Relaxed structures from a DFT study of interstitial H in amorphous InGaZnO4 of low density (4.75 g/cm³)

They can include metastable forms and reference structures, such as a clean host or a free molecule. Learned potentials proposed many of the starting structures, and made any amorphous part.

A periodic cell (Ga24HIn24O96Zn24, charge -1), relaxed in r2SCAN:
169
Lattice="13.7055 0 0 0 13.7055 0 0 0 13.7055" pbc="T T T"
Zn 12.085 11.487 0.021
O 7.557 8.201 0.171
Zn 1.147 10.95 0.216
O 13.108 1.048 0.324
Ga 7.64 6.371 0.374
Ga 3.183 8.4 0.401
In 6.118 0.29 0.655
O 4.896 7.912 0.684
O 10.319 11.647 0.703
Ga 10.351 7.518 0.834
In 4.118 11.687 0.817
O 11.796 6.335 0.945
O 8.356 0.453 1.027
Zn 3.696 2.159 0.986
O 5.556 2.339 1.011
O 6.311 5.222 0.966
O 5.885 10.566 1.003
In 10.349 4.43 1.114
In 0.064 6.96 1.12
O 2.584 10.056 1.151
O 9.182 6.144 1.292
O 2.144 7.187 1.302
In 1.026 0.176 1.378
O 13.512 12.057 1.367
Ga 6.424 8.897 1.547
Zn 12.217 1.935 1.712
O 8.804 3.19 1.948
Zn 6.808 3.546 1.935
Zn 5.022 6.399 1.922
O 2.24 1.741 2.089
O 10.608 8.753 2.097
O 11.903 3.717 2.199
O 13.503 8.735 2.243
In 9.707 10.626 2.316
Ga 9.081 1.433 2.452
O 7.857 9.739 2.577
O 10.843 0.951 2.75
Zn 1.619 9.218 2.818
O 3.866 12.227 2.818
O 0.583 5.757 2.851
O 3.793 5.367 2.963
Ga 2.306 6.397 3.048
O 6.085 7.695 3.005
Ga 12.027 8.796 3.333
In 13.247 11.828 3.426
O 13.321 1.876 3.547
O 1.202 13.359 3.49
In 13.358 4.102 3.64
O 11.55 10.619 3.652
O 6.296 3.74 3.789
O 2.555 7.976 3.939
Ga 2.435 12.013 3.924
O 1.197 10.698 3.998
In 1.735 1.615 4.121
O 9.001 11.615 4.106
O 8.414 1.199 4.198
Ga 11.854 1.019 4.337
Ga 7.59 10.322 4.269
Zn 5.044 12.687 4.268
Zn 4.886 4.824 4.443
O 1.391 3.574 4.731
Ga 5.992 7.869 4.824
O 12.233 13.003 4.805
O 5.805 0.68 4.937
O 11.862 8.037 4.924
O 6.484 11.633 4.974
Zn 10.716 11.809 5.055
In 7.244 2.688 5.189
O 12.182 4.895 5.158
In 7.886 13.196 5.273
O 3.319 12.535 5.42
O 7.363 8.987 5.473
O 5.785 6.231 5.642
O 4.721 8.936 5.648
O 11.357 1.818 5.906
In 12.942 6.718 5.933
O 2.935 1.776 5.98
In 10.712 3.808 6.031
In 2.773 8.342 6.021
O 3.897 4.467 6.124
O 1.261 6.858 6.163
Ga 4.695 1.167 6.301
Ga 2.324 3.59 6.31
O 8.705 3.5 6.434
O 9.776 12.714 6.481
Zn 6.036 9.989 6.692
O 5.971 2.453 6.994
Ga 3.074 11.65 7.007
Ga 4.681 5.872 7.066
O 2.071 10.04 7.066
Zn 10.801 0.514 7.283
O 7.292 13.419 7.361
O 4.737 11.165 7.537
O 3.458 7.057 7.704
O 4.514 0.108 7.774
O 1.422 4.108 7.805
O 10.701 4.807 7.855
Zn 8.758 12.009 7.945
O 13.079 6.51 8.023
Zn 7.601 1.415 8.14
O 7.219 10.813 8.112
In 1.5 6.206 8.173
Ga 5.896 12.41 8.179
O 1.936 12.487 8.248
O 9.523 1.569 8.368
Zn 9.301 3.599 8.426
Ga 5.416 3.207 8.627
O 5.265 5.037 8.642
In 2.758 0.707 8.755
O 0.805 1.365 8.882
Ga 11.878 5.588 9.028
O 11.651 13.495 9.005
Zn 0.271 3.149 9.061
In 1.517 10.496 9.063
O 3.902 2.469 9.359
Zn 13.636 13.463 9.505
O 6.85 2.491 9.605
O 9.213 11.724 9.78
Zn 7.833 10.254 9.898
O 13.386 11.444 9.92
Zn 10.311 0.946 10.038
O 12.66 4.176 9.961
O 3.335 10.622 10.017
O 5.979 12.704 10.008
O 2.135 6.105 10.164
O 0.717 8.879 10.197
In 11.208 11.769 10.183
O 9.41 3.65 10.33
In 4.154 5.754 10.326
O 11.284 6.676 10.416
O 8.678 8.503 10.362
O 11.429 9.73 10.747
O 3.236 0.143 10.79
O 5.181 7.44 10.838
Zn 4.213 12.174 10.79
Ga 10.36 8.231 10.933
Ga 8.085 2.655 11.023
Zn 11.2 3.509 11.143
Ga 13.243 9.908 11.109
O 8.629 0.825 11.198
In 4.307 9.32 11.245
Ga 7.045 13.509 11.236
O 6.467 9.793 11.286
O 11.473 1.65 11.392
In 4.347 2.09 11.409
Zn 1.403 7.426 11.406
O 0.406 0.11 11.511
O 4.665 4.178 11.607
In 7.129 7.826 11.624
Ga 2.085 0.258 12.233
O 5.93 0.944 12.189
O 11.337 12.772 12.226
Ga 12.551 0.575 12.332
O 7.487 5.926 12.284
O 2.761 8.463 12.346
In 11.915 6.139 12.398
O 4.458 11.221 12.473
O 7.655 12.315 12.507
O 7.46 3.147 12.672
O 0.095 6.856 12.706
O 10.49 7.766 12.73
Zn 6.091 4.613 12.75
O 13.398 10.391 12.848
O 2.894 1.791 12.914
O 11.038 4.342 12.855
Zn 6.435 10.879 12.901
H 6.942 2.373 12.958
In 9.404 13.112 13.237
O 2.181 12.76 13.69

A periodic cell (Ga24HIn24O96Zn24, charge -1), relaxed in HSE06:
169
Lattice="13.7055 0 0 0 13.7055 0 0 0 13.7055" pbc="T T T"
Zn 12.089 11.471 0.036
O 7.549 8.191 0.17
Zn 1.161 10.986 0.207
O 13.087 1.046 0.343
Ga 7.651 6.369 0.369
Ga 3.192 8.414 0.398
In 6.089 0.311 0.659
O 4.897 7.929 0.702
O 10.316 11.568 0.726
In 4.144 11.684 0.82
Ga 10.38 7.505 0.856
O 8.357 0.421 1.048
Zn 3.655 2.187 0.963
O 5.521 2.335 1.03
O 6.324 5.224 0.96
O 11.818 6.331 0.952
O 5.904 10.569 0.997
In 10.346 4.418 1.115
In 0.08 6.944 1.125
O 2.59 10.068 1.135
O 9.199 6.133 1.271
O 2.146 7.226 1.317
In 1.009 0.179 1.378
O 13.507 12.062 1.379
Ga 6.432 8.901 1.548
Zn 12.215 1.951 1.736
O 8.804 3.169 1.92
Zn 6.798 3.541 1.931
Zn 5.044 6.409 1.92
O 2.209 1.747 2.075
O 11.881 3.731 2.226
O 10.604 8.707 2.154
O 13.496 8.687 2.278
In 9.723 10.58 2.358
Ga 9.077 1.425 2.459
O 7.86 9.742 2.588
O 10.837 0.961 2.765
O 0.621 5.71 2.802
Zn 1.616 9.209 2.815
O 3.858 12.227 2.807
O 3.809 5.384 2.962
Ga 2.317 6.398 3.042
O 6.093 7.708 3.015
Ga 12.034 8.777 3.374
In 13.245 11.831 3.429
O 1.195 13.377 3.483
O 13.309 1.894 3.556
In 13.344 4.126 3.647
O 11.569 10.607 3.662
O 6.314 3.734 3.794
Ga 2.426 12.031 3.906
O 2.53 7.964 3.958
O 1.196 10.714 3.967
In 1.719 1.637 4.096
O 9.015 11.59 4.124
O 8.401 1.195 4.206
Ga 11.855 1.025 4.343
Ga 7.596 10.314 4.281
Zn 5.038 12.666 4.268
Zn 4.901 4.821 4.439
O 1.363 3.575 4.732
Ga 6 7.86 4.833
O 12.23 13.005 4.794
O 5.806 0.653 4.93
O 11.861 8.054 4.978
O 6.501 11.634 4.956
Zn 10.724 11.803 5.07
In 7.268 2.707 5.192
O 12.184 4.92 5.167
In 7.875 13.194 5.271
O 3.308 12.511 5.409
O 7.361 8.984 5.482
O 5.799 6.223 5.648
O 4.72 8.904 5.666
O 2.947 1.792 5.915
O 11.366 1.834 5.906
In 10.731 3.821 6.04
In 12.916 6.732 5.992
In 2.764 8.337 6.027
O 3.881 4.486 6.103
O 1.227 6.893 6.194
Ga 4.692 1.17 6.272
Ga 2.325 3.59 6.287
O 8.726 3.534 6.406
O 9.766 12.722 6.48
Zn 6.027 9.966 6.713
O 5.958 2.462 6.954
Ga 3.072 11.642 6.998
Ga 4.676 5.874 7.053
O 2.076 10.033 7.076
Zn 10.793 0.523 7.28
O 7.29 13.416 7.362
O 4.741 11.181 7.521
O 4.502 0.119 7.75
O 3.449 7.05 7.682
O 1.438 4.108 7.791
O 10.713 4.832 7.849
Zn 8.751 11.986 7.935
Zn 7.623 1.403 8.145
O 13.089 6.499 8.06
O 7.207 10.807 8.124
In 1.509 6.197 8.168
Ga 5.889 12.417 8.18
O 9.54 1.607 8.349
O 1.954 12.471 8.253
Zn 9.301 3.638 8.421
Ga 5.412 3.207 8.593
O 5.233 5.031 8.629
In 2.771 0.682 8.77
O 0.832 1.356 8.885
Zn 0.295 3.147 9.05
O 11.638 13.491 9.025
Ga 11.881 5.578 9.053
In 1.532 10.494 9.067
O 3.927 2.443 9.357
O 6.883 2.562 9.535
Zn 13.619 13.481 9.517
O 9.248 11.675 9.752
Zn 7.851 10.227 9.893
O 13.386 11.447 9.92
Zn 10.298 0.954 10.032
O 12.659 4.15 9.952
O 3.345 10.608 10.021
O 5.959 12.726 10.005
O 2.156 6.112 10.148
O 0.734 8.899 10.213
In 11.215 11.764 10.193
O 9.427 3.68 10.328
In 4.164 5.759 10.324
O 11.298 6.668 10.445
O 8.694 8.482 10.386
O 3.214 0.138 10.802
O 5.196 7.441 10.815
O 11.441 9.728 10.757
Zn 4.204 12.171 10.805
Ga 8.086 2.687 10.975
Ga 10.378 8.226 10.956
O 8.574 0.857 11.091
Ga 13.252 9.921 11.109
Zn 11.207 3.504 11.164
In 4.322 9.313 11.237
Ga 7.027 13.536 11.23
O 6.474 9.779 11.291
O 11.434 1.641 11.419
In 4.32 2.112 11.404
Zn 1.415 7.421 11.408
O 0.371 0.133 11.525
O 4.651 4.193 11.608
In 7.13 7.817 11.62
Ga 2.055 0.283 12.229
O 5.903 0.968 12.178
O 7.485 5.93 12.284
O 2.803 8.434 12.338
O 11.303 12.767 12.265
Ga 12.517 0.577 12.357
In 11.929 6.144 12.421
O 4.457 11.208 12.48
O 7.667 12.331 12.476
O 7.415 3.114 12.618
Zn 6.097 4.609 12.746
O 0.113 6.83 12.719
H 6.878 2.326 12.822
O 10.525 7.779 12.756
O 13.414 10.403 12.844
O 2.862 1.826 12.886
O 11.063 4.351 12.874
Zn 6.44 10.89 12.889
In 9.389 13.031 13.31
O 2.165 12.795 13.686
